Relaxed surfaces of AgZn2AlS4 (I-4)

Miller indices refer to the conventional cell with roughly a = 5.5 Å, c = 10.8 Å. A slab's termination, or an adsorbate's site, needn't be the most stable one. Unless it was free, the lattice is the bulk crystal's, which may come from another functional.

A (102) slab (6 Ag, 6 Al, 24 S and 12 Zn atoms), relaxed in r2SCAN with the first 16 atoms held:
48
Lattice="5.4499 0 0 0 15.4651 0 0 0 24.3136" pbc="T T F"
S 1.318 0.213 11.146
S 1.481 3.894 11.066
S 1.244 11.564 11.129
Al 2.725 1.996 11.164
Zn 2.725 5.862 11.164
Zn 2.725 9.729 11.164
Ag 2.725 13.595 11.164
S 1.407 7.778 11.314
S 4.206 9.706 12.999
Zn 0 0.076 13.097
S 3.969 1.911 13.062
Ag 0 3.942 13.097
S 4.043 6.025 13.079
Al 0 7.808 13.097
Zn 0 11.674 13.097
S 4.132 13.59 13.247
S 1.671 7.797 6.857
S 1.252 15.352 7.143
S 1.143 4.204 7.189
S 1.268 11.594 7.392
Ag 2.268 2.049 7.64
Al 2.321 5.925 7.799
Zn 2.429 9.698 7.77
Zn 2.38 13.591 7.856
Ag 0.289 7.767 8.973
Zn 0.11 0.103 9.091
Zn -0.001 3.859 9.175
S 4.028 5.839 9.228
Al 5.427 11.637 9.238
S 4.25 13.551 9.163
S 4.119 9.768 9.271
S 4.118 1.965 9.356
S 1.307 7.825 14.943
S 1.477 0.03 14.953
Zn 2.695 5.971 15.02
S 1.377 11.743 14.975
Zn 2.792 1.92 15.107
S 1.498 3.954 15.135
Al 2.734 13.589 15.081
Ag 3.038 9.786 15.339
Al 5.093 4.032 16.313
Zn 5.137 7.93 16.538
Zn 5.095 11.623 16.522
Ag 5.045 0.007 16.59
S 4.091 5.91 16.912
S 4.075 2.253 17.002
S 3.796 13.419 17.023
S 4.337 9.738 17.477

A (110) slab (6 Ag, 6 Al, 24 S and 12 Zn atoms), relaxed in r2SCAN:
48
Lattice="7.7073 0 0 0 10.971 0 0 0 25.9609" pbc="T T F"
S 4.215 9.994 6.831
S 0.21 4.17 7.069
Zn 4.922 8.306 7.872
Zn 0.139 5.889 8.458
Al 0.093 2.811 8.719
Zn 3.719 10.919 8.771
S 1.906 7.236 8.857
S 5.794 1.627 9.091
S 5.797 6.76 9.138
S 1.985 1.501 9.178
Ag 3.534 5.514 9.447
Ag 7.674 0.031 9.518
S 0.024 3.866 10.847
S 3.811 9.539 10.815
Al 1.97 8.167 10.866
Zn 5.71 8.108 11.036
Al 5.83 2.625 11.097
S 3.921 3.854 11.187
S 0.025 9.313 11.212
Zn 1.995 2.508 11.27
S 2.073 6.814 12.717
Ag 3.823 10.868 12.949
S 5.899 1.336 12.955
Zn 3.865 5.345 12.965
Ag 0.031 5.382 13.012
S 5.661 6.822 13.006
Zn 7.696 10.831 12.996
S 1.78 1.329 13.244
S 3.829 3.828 14.749
Zn 1.859 7.994 14.691
S 7.64 9.339 14.774
Zn 5.851 2.623 14.925
Al 5.731 8.11 14.864
Al 1.883 2.682 15.095
S 0.043 4.053 15.146
S 3.83 9.352 15.114
Ag 3.887 5.517 16.443
Ag 0.32 0.028 16.514
S 5.764 1.275 16.823
S 1.868 6.987 16.783
S 5.767 7.112 16.87
S 1.948 1.75 17.104
Zn 0.135 5.433 17.189
Al 3.76 8.296 17.242
Zn 3.715 0.403 17.503
Zn 6.639 2.82 18.089
S 3.644 9.655 18.892
S 7.346 4.508 19.13

A (103) slab (4 Ag, 4 Al, 16 S and 8 Zn atoms), relaxed in r2SCAN with the first 12 atoms held:
32
Lattice="5.4499 0 0 -2.7249 9.8447 0 0 0 26.1554" pbc="T T F"
S 4.206 1.146 10.881
Zn 0 3.057 11.364
S -1.318 4.906 11.887
Zn 0 6.848 12.123
S -1.481 8.654 12.449
Ag 2.725 0.794 12.882
S 1.318 2.84 13.273
Al 2.725 4.585 13.641
S 1.481 6.465 13.918
Zn 2.725 8.376 14.4
S 4.132 0.38 14.924
Zn 0 2.322 15.16
S 3.972 2.067 7.172
S -1.019 5.75 7.553
Al -0.408 3.69 8.057
Zn -0.268 7.47 8.76
S -1.418 9.42 8.754
Zn 2.726 1.45 8.944
S 1.31 3.386 9.481
Ag 2.946 5.361 9.538
S 1.411 7.302 10.297
Al 2.744 9.155 10.565
S 4.069 4.218 15.466
Ag 0.319 6.107 16.179
S -1.385 8.111 16.308
Al 2.727 0.054 16.695
S 1.554 2.029 16.956
Zn 2.5 4.167 17.071
Zn 2.303 7.677 17.771
Ag -0.098 1.063 18.321
S 1.547 5.653 18.35
S 0.934 9.32 18.659

A (105) slab (6 Ag, 6 Al, 24 S and 12 Zn atoms), relaxed in r2SCAN with the first 20 atoms held:
48
Lattice="5.4499 0 0 -2.7249 14.6875 0 0 0 27.8142" pbc="T T F"
S 4.206 0.279 11.422
Zn 0 10.656 11.78
S 1.318 6.498 12.077
Zn 0 2.049 12.289
S -1.481 12.356 12.472
Al 2.725 8.129 12.797
S 4.132 3.75 13.183
Ag 0 14.209 13.306
S 1.481 9.911 13.457
Zn 0 5.601 13.815
S 1.318 1.442 14.112
Zn 2.725 11.681 14.324
S 3.969 7.301 14.508
Al 2.725 3.073 14.833
S 1.407 13.382 15.219
Ag 0 9.153 15.342
S 1.481 4.855 15.492
Zn 0 0.545 15.851
S -1.407 11.074 16.148
Zn 2.725 6.625 16.359
S 3.612 2.112 7.962
Ag 5.225 0.402 8.099
S 4.215 5.467 9.033
S -1.341 13.68 9.054
Al -0.57 3.379 9.222
Zn 2.598 0.833 9.719
Ag 2.657 9.992 9.924
S 1.085 11.694 9.951
S 1.205 2.816 10.442
Zn -0.284 6.737 10.545
Al 2.675 13.129 10.72
Ag 2.917 4.659 11.122
S -1.265 8.706 11.13
S 4.028 2.296 16.505
Al -0.027 12.787 16.859
S 1.325 8.294 17.241
S -1.345 14.455 17.599
Ag 0.264 3.927 17.682
Zn 2.687 10.101 17.835
Zn 2.414 1.772 18.055
S 4.065 5.869 18.079
S 1.385 12.049 18.55
Al -0.057 7.481 18.975
Zn -0.028 10.672 19.351
Zn 2.278 5.25 19.524
S 1.614 3.102 19.601
S -1.519 9.196 19.658
S 1.185 6.851 20.623
